Relaxed structures from a DFT study of Mn substituting for Al at the Σ3 (112)[1-10] symmetric tilt grain boundary in L12 Al3Sc

They can include metastable forms and reference structures, such as a clean host or a free molecule. Learned potentials proposed many of the starting structures, and made any amorphous part.

A periodic cell (Al179MnSc60, net moment 3.8 μB), relaxed in r2SCAN with the first 40 atoms held:
240
Lattice="11.5587 7.0782 0 -11.5587 7.0782 0 0 0 25.6101" pbc="T T T"
Sc 0 2.244 0.125
Sc 0 9.322 0.125
Al -7.167 4.613 0.354
Al -4.392 4.613 0.354
Al 4.392 4.613 0.354
Al 7.167 4.613 0.354
Al -1.486 4.699 0.416
Al 1.485 4.699 0.416
Al -1.486 11.777 0.416
Al 1.485 11.777 0.416
Sc -2.957 2.21 0.86
Sc 2.957 2.21 0.86
Al -5.78 9.195 0.866
Al 5.779 9.195 0.866
Sc -2.957 9.288 0.86
Sc 2.957 9.288 0.86
Al -10.169 7.025 1.826
Al -1.39 7.025 1.826
Al 1.39 7.025 1.826
Al 10.169 7.025 1.826
Al -7.186 6.944 1.862
Al -4.374 6.944 1.862
Al 4.373 6.943 1.862
Al 7.185 6.943 1.862
Al -5.78 4.835 23.697
Sc -2.883 4.805 23.654
Sc 2.883 4.805 23.654
Al 5.779 4.835 23.697
Sc -2.883 11.883 23.654
Sc 2.883 11.883 23.654
Al 0 4.733 23.753
Al 0 11.811 23.753
Al -9.997 7.127 24.718
Al -1.562 7.127 24.718
Al 1.562 7.127 24.718
Al 9.997 7.127 24.718
Al -7.208 7.172 24.718
Al -4.351 7.172 24.718
Al 4.351 7.172 24.718
Al 7.208 7.172 24.718
Al -2.899 4.568 2.745
Al 2.902 4.568 2.746
Al -2.899 11.645 2.746
Al 2.902 11.645 2.745
Sc -5.779 4.559 2.778
Sc 0.001 4.612 2.778
Sc 5.78 4.558 2.778
Sc 0.002 11.69 2.778
Al -1.423 2.215 3.411
Al 1.424 2.217 3.411
Al -1.421 9.293 3.411
Al 1.425 9.295 3.413
Al -7.223 9.274 3.472
Al -4.334 9.275 3.474
Al 4.336 9.274 3.473
Al 7.224 9.275 3.473
Sc -8.674 6.958 4.358
Al -5.778 6.954 4.356
Sc -2.882 6.959 4.359
Al 0.003 6.975 4.355
Sc 2.885 6.959 4.364
Al 5.781 6.954 4.355
Sc 8.678 6.959 4.357
Al 0.002 14.053 4.352
Al -7.224 4.602 5.23
Al -4.33 4.602 5.228
Al -1.442 4.615 5.225
Al 1.447 4.613 5.223
Al 4.336 4.602 5.231
Al 7.229 4.603 5.229
Al -1.441 11.691 5.224
Al 1.448 11.69 5.223
Al -2.88 2.245 5.987
Sc 0.001 2.248 5.975
Al 2.883 2.247 5.987
Sc -5.778 9.304 6
Al -2.878 9.323 5.989
Sc 0.004 9.325 5.981
Al 2.885 9.325 5.989
Sc 5.781 9.305 6
Al -7.231 6.942 6.863
Al -4.326 6.943 6.863
Al 4.327 6.941 6.867
Al 7.236 6.944 6.856
Al -10.117 6.955 6.87
Al -1.437 6.958 6.873
Al 1.443 6.954 6.878
Al 10.124 6.956 6.868
Al 0.002 4.61 7.747
Al 0.004 11.686 7.75
Al -5.778 4.581 7.752
Sc -2.893 4.599 7.768
Sc 2.895 4.596 7.766
Al 5.78 4.574 7.757
Sc -2.89 11.677 7.77
Sc 2.898 11.672 7.769
Al -1.428 2.235 8.474
Al 1.434 2.234 8.476
Al -7.23 9.286 8.468
Al -4.326 9.284 8.469
Al -1.428 9.311 8.481
Al 1.438 9.307 8.484
Al 4.334 9.284 8.472
Al 7.23 9.292 8.477
Sc -5.779 6.937 9.341
Sc 5.793 6.936 9.321
Al -8.655 6.941 9.388
Al -2.9 6.95 9.384
Al 2.937 6.926 9.439
Al 8.664 6.949 9.385
Sc 0.007 6.972 9.411
Sc 0.002 14.052 9.406
Al -1.492 4.695 10.372
Al 1.491 4.687 10.364
Al -1.485 11.768 10.375
Al 1.494 11.767 10.377
Al -7.188 4.648 10.496
Al -4.36 4.648 10.496
Al 7.198 4.666 10.489
Al 4.349 4.702 10.569
Sc -2.866 2.275 10.846
Sc 2.883 2.268 10.845
Sc -2.886 9.353 10.846
Al 0.003 2.341 10.945
Al -5.786 9.325 10.883
Sc 2.883 9.349 10.851
Al 5.775 9.276 10.895
Al 0.004 9.41 10.954
Al -9.998 7.026 11.915
Al -7.209 6.979 11.919
Al -4.356 6.985 11.918
Al -1.563 7.032 11.913
Al 1.642 7.007 11.921
Al 7.219 7.003 11.899
Al 9.997 7.027 11.917
Mn 4.429 6.999 11.988
Sc 0.002 4.837 12.918
Sc 0.004 11.909 12.934
Al -4.4 9.57 13.149
Al -1.479 2.382 13.221
Al 1.483 2.374 13.217
Al 1.488 9.449 13.221
Al -7.178 9.531 13.155
Al -1.488 9.459 13.219
Al 4.376 9.511 13.162
Al 7.178 9.552 13.156
Al 5.764 5.004 13.62
Sc -2.955 4.877 13.667
Sc 2.947 4.857 13.677
Al -5.78 4.955 13.659
Sc 2.96 11.94 13.668
Sc -2.952 11.957 13.667
Al -10.166 7.131 14.632
Al -1.388 7.138 14.629
Al 1.393 7.131 14.637
Al 10.176 7.139 14.632
Al -7.186 7.215 14.666
Al -4.377 7.226 14.662
Al 4.337 7.218 14.667
Al 7.182 7.226 14.656
Al -2.899 2.518 15.55
Al -2.908 9.598 15.546
Sc 0.003 2.47 15.585
Al 2.896 2.507 15.553
Sc -0.002 9.544 15.581
Sc -5.787 9.617 15.57
Al 2.901 9.589 15.559
Sc 5.779 9.604 15.581
Al -1.424 4.864 16.216
Al 1.422 4.863 16.225
Al -1.424 11.944 16.215
Al 1.422 11.939 16.213
Al -7.224 4.882 16.278
Al -4.337 4.887 16.273
Al 4.331 4.885 16.286
Al 7.215 4.895 16.269
Al 5.774 7.2 17.149
Al -0.002 0.101 17.156
Sc -8.676 7.195 17.165
Al -5.782 7.206 17.155
Sc -2.887 7.201 17.158
Al -0.003 7.181 17.159
Sc 2.879 7.197 17.172
Sc 8.672 7.2 17.16
Al -1.447 2.465 18.027
Al 1.442 2.462 18.031
Al -1.448 9.544 18.026
Al 1.442 9.542 18.03
Al -7.227 9.554 18.031
Al -4.338 9.554 18.03
Al 4.331 9.553 18.035
Al 7.223 9.552 18.032
Sc -5.78 4.85 18.803
Al -2.883 4.832 18.791
Sc -0.001 4.827 18.785
Al 2.881 4.83 18.796
Sc 5.781 4.85 18.807
Al -2.883 11.911 18.792
Sc -0.001 11.906 18.781
Al 2.881 11.91 18.793
Al -10.121 7.195 19.675
Al -7.232 7.21 19.665
Al -4.328 7.212 19.663
Al -1.441 7.197 19.673
Al 1.438 7.195 19.677
Al 4.327 7.21 19.667
Al 7.232 7.211 19.664
Al 10.118 7.197 19.674
Sc -2.895 2.476 20.57
Al -0.002 2.465 20.555
Sc 2.892 2.474 20.57
Al -0.002 9.544 20.555
Al -5.78 9.571 20.556
Sc -2.896 9.554 20.569
Sc 2.892 9.553 20.573
Al 5.778 9.572 20.556
Al -1.433 4.839 21.284
Al 1.431 4.839 21.285
Al -7.229 4.864 21.278
Al -4.329 4.866 21.275
Al 4.33 4.863 21.279
Al 7.23 4.864 21.277
Al -1.433 11.917 21.283
Al 1.43 11.918 21.284
Sc -5.779 7.212 22.141
Sc 5.78 7.211 22.141
Sc 0 0.101 22.212
Al -8.656 7.206 22.19
Al -2.904 7.206 22.189
Sc 0 7.179 22.211
Al 2.902 7.205 22.191
Al 8.655 7.206 22.189
Al -1.495 2.385 23.179
Al 1.493 2.384 23.18
Al -1.494 9.463 23.179
Al 1.493 9.462 23.18
Al -7.201 9.495 23.289
Al -4.36 9.497 23.289
Al 4.359 9.495 23.292
Al 7.198 9.496 23.291

A periodic cell (Al179MnSc60, net moment 3.9 μB), relaxed in r2SCAN with the first 40 atoms held:
240
Lattice="11.5587 7.0782 0 -11.5587 7.0782 0 0 0 25.6101" pbc="T T T"
Sc 0 2.244 0.125
Sc 0 9.322 0.125
Al -7.167 4.613 0.354
Al -4.392 4.613 0.354
Al 4.392 4.613 0.354
Al 7.167 4.613 0.354
Al -1.486 4.699 0.416
Al 1.485 4.699 0.416
Al -1.486 11.777 0.416
Al 1.485 11.777 0.416
Sc -2.957 2.21 0.86
Sc 2.957 2.21 0.86
Al -5.78 9.195 0.866
Al 5.779 9.195 0.866
Sc -2.957 9.288 0.86
Sc 2.957 9.288 0.86
Al -10.169 7.025 1.826
Al -1.39 7.025 1.826
Al 1.39 7.025 1.826
Al 10.169 7.025 1.826
Al -7.186 6.944 1.862
Al -4.374 6.944 1.862
Al 4.373 6.943 1.862
Al 7.185 6.943 1.862
Al -5.78 4.835 23.697
Sc -2.883 4.805 23.654
Sc 2.883 4.805 23.654
Al 5.779 4.835 23.697
Sc -2.883 11.883 23.654
Sc 2.883 11.883 23.654
Al 0 4.733 23.753
Al 0 11.811 23.753
Al -9.997 7.127 24.718
Al -1.562 7.127 24.718
Al 1.562 7.127 24.718
Al 9.997 7.127 24.718
Al -7.208 7.172 24.718
Al -4.351 7.172 24.718
Al 4.351 7.172 24.718
Al 7.208 7.172 24.718
Al -2.9 4.568 2.746
Al 2.902 4.568 2.744
Al -2.9 11.647 2.746
Al 2.902 11.646 2.745
Sc -5.779 4.559 2.777
Sc 0.001 4.613 2.779
Sc 5.78 4.559 2.778
Sc 0.001 11.691 2.779
Al -1.424 2.216 3.411
Al 1.423 2.217 3.411
Al -1.423 9.295 3.411
Al 1.424 9.296 3.411
Al -7.223 9.275 3.471
Al -4.335 9.277 3.473
Al 4.337 9.275 3.472
Al 7.224 9.276 3.474
Sc -8.674 6.96 4.357
Al -5.779 6.955 4.356
Sc -2.883 6.962 4.359
Al 0.001 6.977 4.351
Sc 2.885 6.96 4.356
Al 5.78 6.955 4.356
Sc 8.675 6.961 4.361
Al 0 14.055 4.352
Al -7.222 4.604 5.231
Al -4.331 4.605 5.229
Al -1.444 4.616 5.224
Al 1.445 4.616 5.222
Al 4.335 4.605 5.229
Al 7.228 4.603 5.23
Al -1.443 11.693 5.227
Al 1.447 11.693 5.223
Al -2.88 2.247 5.989
Al 2.882 2.248 5.987
Sc -0.001 2.251 5.976
Sc -5.78 9.307 5.999
Al -2.881 9.325 5.99
Sc 0.002 9.328 5.976
Al 2.885 9.324 5.989
Sc 5.782 9.306 6.001
Al -7.232 6.946 6.862
Al -4.326 6.945 6.862
Al 4.33 6.944 6.861
Al 7.233 6.942 6.868
Al -10.119 6.957 6.869
Al -1.438 6.96 6.87
Al 1.442 6.96 6.868
Al 10.12 6.957 6.872
Al -0.001 4.612 7.749
Al -5.777 4.582 7.755
Sc -2.894 4.602 7.771
Sc 2.892 4.601 7.76
Al 5.776 4.575 7.755
Sc -2.896 11.676 7.78
Al 0.002 11.687 7.751
Sc 2.896 11.678 7.766
Al -1.432 2.236 8.478
Al 1.432 2.238 8.477
Al -7.226 9.295 8.478
Al -4.333 9.286 8.471
Al -1.423 9.312 8.472
Al 1.436 9.315 8.48
Al 4.334 9.286 8.473
Al 7.23 9.287 8.473
Sc -5.779 6.941 9.336
Sc 5.784 6.929 9.347
Al -8.654 6.947 9.384
Al -2.903 6.946 9.388
Al 2.905 6.943 9.383
Al 8.661 6.947 9.392
Sc 0.001 6.976 9.406
Sc 0.005 14.055 9.404
Al -1.49 4.694 10.377
Al 1.491 4.69 10.371
Al -1.481 11.77 10.373
Al 1.499 11.765 10.373
Al 4.351 4.641 10.456
Al -7.197 4.656 10.487
Al -4.356 4.684 10.535
Al 7.204 4.645 10.56
Sc -2.881 2.276 10.848
Sc 2.875 2.268 10.849
Sc -2.866 9.347 10.836
Sc 2.891 9.34 10.849
Al -0.001 2.341 10.948
Al -5.768 9.315 10.907
Al 5.783 9.312 10.894
Al 0.007 9.418 10.957
Al -10.003 7.029 11.913
Al -7.214 6.995 11.908
Al -4.344 7.049 11.931
Al -1.552 7.031 11.916
Al 1.565 7.026 11.915
Al 4.36 6.96 11.92
Al 7.223 6.998 11.919
Al 10.011 7.03 11.91
Sc 0.005 4.831 12.932
Sc 0.007 11.908 12.932
Al -1.485 2.379 13.22
Al 1.488 2.375 13.222
Al -7.144 9.548 13.162
Al -1.507 9.453 13.22
Al 1.495 9.455 13.221
Al 4.402 9.548 13.156
Mn -4.413 9.588 13.151
Al 7.168 9.552 13.156
Sc -2.953 11.954 13.641
Sc -2.954 4.877 13.661
Sc 2.956 4.864 13.669
Al 5.793 4.934 13.688
Al -5.772 4.985 13.66
Sc 2.965 11.953 13.666
Al -10.17 7.134 14.631
Al -1.377 7.138 14.632
Al 1.398 7.132 14.632
Al 10.176 7.134 14.629
Al -4.362 7.27 14.637
Al -7.177 7.226 14.666
Al 4.381 7.21 14.665
Al 7.186 7.213 14.664
Al -2.899 2.514 15.547
Al -2.919 9.592 15.509
Al 2.907 9.591 15.549
Sc 0 2.467 15.583
Al 2.897 2.511 15.55
Sc 0.011 9.54 15.584
Sc -5.798 9.599 15.614
Sc 5.784 9.602 15.58
Al -1.421 4.865 16.212
Al 1.425 4.862 16.219
Al -1.427 11.928 16.208
Al 1.426 11.941 16.212
Al -7.222 4.881 16.277
Al -4.336 4.897 16.264
Al 4.333 4.884 16.282
Al 7.227 4.877 16.271
Al 0.001 0.098 17.153
Sc -8.672 7.195 17.161
Al -5.775 7.201 17.16
Sc -2.883 7.2 17.156
Al 0.002 7.179 17.158
Sc 2.887 7.196 17.164
Al 5.782 7.201 17.161
Sc 8.676 7.195 17.161
Al -1.444 2.462 18.027
Al 1.443 2.46 18.031
Al -1.447 9.541 18.02
Al 1.448 9.54 18.028
Al -7.232 9.55 18.044
Al -4.327 9.551 18.035
Al 4.335 9.551 18.031
Al 7.227 9.552 18.032
Sc -5.777 4.848 18.802
Al -2.881 4.831 18.789
Sc 0 4.826 18.782
Al 2.881 4.831 18.796
Sc 5.781 4.847 18.804
Al -2.88 11.908 18.794
Sc 0 11.902 18.777
Al 2.882 11.908 18.792
Al -10.121 7.193 19.675
Al -7.232 7.207 19.666
Al -4.325 7.209 19.665
Al -1.439 7.196 19.673
Al 1.44 7.194 19.676
Al 4.329 7.207 19.666
Al 7.232 7.208 19.664
Al 10.12 7.194 19.673
Sc -2.893 2.473 20.569
Al -0.001 2.463 20.554
Sc 2.892 2.473 20.573
Al 0 9.541 20.552
Al -5.779 9.57 20.559
Sc -2.892 9.551 20.568
Sc 2.894 9.551 20.57
Al 5.78 9.57 20.555
Al -1.433 4.839 21.283
Al 1.431 4.839 21.284
Al -7.229 4.863 21.276
Al -4.327 4.864 21.274
Al 4.33 4.864 21.279
Al 7.231 4.863 21.276
Al -1.431 11.915 21.283
Al 1.431 11.916 21.282
Sc -5.778 7.21 22.142
Sc 5.78 7.211 22.141
Sc 0 0.1 22.212
Al -8.656 7.204 22.191
Al -2.902 7.205 22.188
Sc 0 7.178 22.212
Al 2.904 7.205 22.191
Al 8.656 7.205 22.189
Al -1.495 2.384 23.179
Al 1.494 2.384 23.18
Al -1.494 9.463 23.177
Al 1.493 9.462 23.179
Al -7.2 9.495 23.29
Al -4.359 9.496 23.289
Al 4.358 9.495 23.291
Al 7.199 9.496 23.288

A periodic cell (Al179MnSc60, net moment 4.2 μB), relaxed in r2SCAN with the first 40 atoms held:
240
Lattice="11.5587 7.0782 0 -11.5587 7.0782 0 0 0 25.6101" pbc="T T T"
Sc 0 2.244 0.125
Sc 0 9.322 0.125
Al -7.167 4.613 0.354
Al -4.392 4.613 0.354
Al 4.392 4.613 0.354
Al 7.167 4.613 0.354
Al -1.486 4.699 0.416
Al 1.485 4.699 0.416
Al -1.486 11.777 0.416
Al 1.485 11.777 0.416
Sc -2.957 2.21 0.86
Sc 2.957 2.21 0.86
Al -5.78 9.195 0.866
Al 5.779 9.195 0.866
Sc -2.957 9.288 0.86
Sc 2.957 9.288 0.86
Al -10.169 7.025 1.826
Al -1.39 7.025 1.826
Al 1.39 7.025 1.826
Al 10.169 7.025 1.826
Al -7.186 6.944 1.862
Al -4.374 6.944 1.862
Al 4.373 6.943 1.862
Al 7.185 6.943 1.862
Al -5.78 4.835 23.697
Sc -2.883 4.805 23.654
Sc 2.883 4.805 23.654
Al 5.779 4.835 23.697
Sc -2.883 11.883 23.654
Sc 2.883 11.883 23.654
Al 0 4.733 23.753
Al 0 11.811 23.753
Al -9.997 7.127 24.718
Al -1.562 7.127 24.718
Al 1.562 7.127 24.718
Al 9.997 7.127 24.718
Al -7.208 7.172 24.718
Al -4.351 7.172 24.718
Al 4.351 7.172 24.718
Al 7.208 7.172 24.718
Al -2.9 4.57 2.746
Al 2.902 4.567 2.746
Al -2.9 11.648 2.747
Al 2.902 11.646 2.745
Sc -5.779 4.559 2.777
Sc 0 4.613 2.778
Sc 5.78 4.56 2.781
Sc 0.002 11.691 2.778
Al -1.424 2.216 3.411
Al 1.422 2.218 3.412
Al -1.423 9.295 3.411
Al 1.424 9.296 3.411
Al -7.223 9.276 3.472
Al -4.335 9.277 3.474
Al 4.337 9.274 3.472
Al 7.224 9.276 3.473
Sc -8.676 6.961 4.356
Al -5.78 6.957 4.355
Sc -2.883 6.964 4.361
Al 0.001 6.978 4.351
Sc 2.885 6.959 4.359
Al 5.78 6.957 4.357
Sc 8.675 6.961 4.363
Al -0.001 14.056 4.353
Al -7.224 4.606 5.228
Al -4.332 4.607 5.228
Al -1.443 4.617 5.224
Al 1.444 4.614 5.222
Al 4.336 4.604 5.235
Al 7.225 4.606 5.237
Al -1.443 11.694 5.224
Al 1.446 11.694 5.223
Al -2.881 2.248 5.988
Sc -0.003 2.249 5.978
Al 2.881 2.248 5.987
Sc -5.779 9.311 6.004
Al -2.882 9.327 5.993
Sc 0.001 9.329 5.976
Al 2.883 9.327 5.987
Sc 5.782 9.306 6.002
Al -7.232 6.946 6.858
Al 4.329 6.943 6.863
Al 7.233 6.942 6.872
Al -10.119 6.96 6.87
Al -4.327 6.951 6.863
Al -1.435 6.959 6.87
Al 1.44 6.959 6.869
Al 10.117 6.959 6.879
Al -5.779 4.584 7.751
Sc -2.892 4.602 7.765
Al 0.001 4.61 7.751
Sc 2.892 4.601 7.762
Al 5.791 4.574 7.817
Sc -2.884 11.675 7.761
Al 0.002 11.69 7.755
Sc 2.894 11.681 7.764
Al -1.432 2.234 8.48
Al 1.433 2.237 8.478
Al -7.236 9.284 8.466
Al -4.336 9.312 8.494
Al -1.427 9.314 8.476
Al 1.437 9.316 8.477
Al 4.328 9.298 8.467
Al 7.237 9.289 8.474
Sc -5.78 6.938 9.333
Sc 5.765 6.971 9.336
Al -8.656 6.948 9.383
Al -2.902 6.947 9.38
Al 2.9 6.947 9.38
Al 8.636 6.911 9.424
Sc 0.003 6.978 9.407
Sc 0.001 14.058 9.409
Al -1.487 4.693 10.373
Al 1.511 4.696 10.379
Al -1.526 11.77 10.386
Al 1.492 11.769 10.372
Al -7.197 4.66 10.481
Al -4.355 4.661 10.488
Al 4.38 4.652 10.466
Mn 7.172 4.642 10.581
Sc 2.882 2.268 10.848
Sc -2.868 9.326 10.85
Sc 2.892 9.344 10.848
Sc -2.875 2.274 10.85
Al 0.004 2.347 10.946
Al -5.779 9.321 10.878
Al 5.785 9.329 10.893
Al 0.008 9.427 10.945
Al -9.995 7.029 11.914
Al -7.207 6.988 11.915
Al -4.347 6.986 11.914
Al -1.549 7.02 11.914
Al 1.561 7.029 11.915
Al 4.359 6.976 11.909
Al 7.22 6.981 11.909
Al 10.01 7.032 11.914
Sc 0.007 4.83 12.928
Sc 0.008 11.911 12.925
Al -4.392 9.581 13.134
Al -1.478 2.38 13.221
Al 1.488 2.376 13.221
Al -7.171 9.537 13.16
Al -1.473 9.452 13.219
Al 1.495 9.455 13.22
Al 7.169 9.533 13.16
Al 4.397 9.551 13.16
Al 5.798 4.962 13.581
Sc -2.958 4.868 13.661
Sc 2.96 4.864 13.668
Al -5.78 4.972 13.661
Sc -2.94 11.95 13.681
Sc 2.957 11.95 13.671
Al -10.168 7.133 14.633
Al -1.381 7.131 14.627
Al 1.393 7.131 14.629
Al 10.175 7.136 14.633
Al -7.182 7.216 14.669
Al -4.371 7.225 14.656
Al 4.387 7.211 14.651
Al 7.191 7.213 14.667
Al -2.9 2.508 15.548
Al -2.9 9.591 15.542
Al 2.904 9.589 15.549
Sc 0.002 2.465 15.585
Al 2.903 2.509 15.55
Sc 0.004 9.545 15.582
Sc -5.777 9.603 15.573
Sc 5.781 9.6 15.582
Al -1.421 4.861 16.213
Al 1.424 4.861 16.214
Al -1.421 11.938 16.221
Al 1.426 11.94 16.218
Al -7.221 4.883 16.278
Al -4.336 4.885 16.271
Al 4.339 4.878 16.274
Al 7.225 4.882 16.27
Al 0.002 0.099 17.159
Sc -8.674 7.194 17.166
Al -5.779 7.201 17.158
Sc -2.884 7.197 17.153
Al 0.002 7.177 17.153
Sc 2.888 7.193 17.156
Al 5.784 7.198 17.156
Sc 8.677 7.195 17.164
Al -1.445 2.461 18.028
Al 1.445 2.461 18.029
Al -7.225 9.55 18.03
Al -4.333 9.55 18.03
Al -1.444 9.539 18.025
Al 1.446 9.536 18.027
Al 4.334 9.548 18.031
Al 7.226 9.55 18.033
Sc -5.779 4.846 18.803
Al -2.881 4.829 18.79
Sc 0.001 4.824 18.78
Al 2.883 4.828 18.788
Sc 5.781 4.845 18.802
Al -2.881 11.905 18.793
Sc 0.002 11.902 18.783
Al 2.882 11.907 18.793
Al -10.119 7.193 19.676
Al -7.23 7.208 19.665
Al -4.327 7.208 19.662
Al -1.439 7.194 19.671
Al 1.44 7.192 19.672
Al 4.328 7.206 19.663
Al 7.232 7.207 19.664
Al 10.12 7.194 19.675
Sc -2.894 2.473 20.57
Al 0 2.464 20.555
Sc 2.893 2.473 20.569
Al 0 9.54 20.553
Sc 2.893 9.55 20.569
Al -5.779 9.569 20.555
Sc -2.893 9.55 20.57
Al 5.78 9.569 20.556
Al -1.432 4.838 21.283
Al 1.432 4.838 21.283
Al -7.228 4.862 21.277
Al -4.328 4.863 21.275
Al 4.33 4.862 21.276
Al 7.231 4.862 21.275
Al -1.432 11.915 21.284
Al 1.432 11.915 21.284
Sc -5.778 7.21 22.141
Sc 5.78 7.21 22.14
Sc 0 0.099 22.212
Al -8.655 7.205 22.191
Al -2.902 7.205 22.189
Sc 0 7.178 22.21
Al 2.903 7.204 22.189
Al 8.656 7.205 22.19
Al -1.494 2.384 23.179
Al 1.493 2.384 23.18
Al -1.494 9.462 23.179
Al 1.494 9.462 23.179
Al -7.201 9.495 23.29
Al -4.36 9.496 23.288
Al 4.358 9.495 23.291
Al 7.198 9.496 23.288
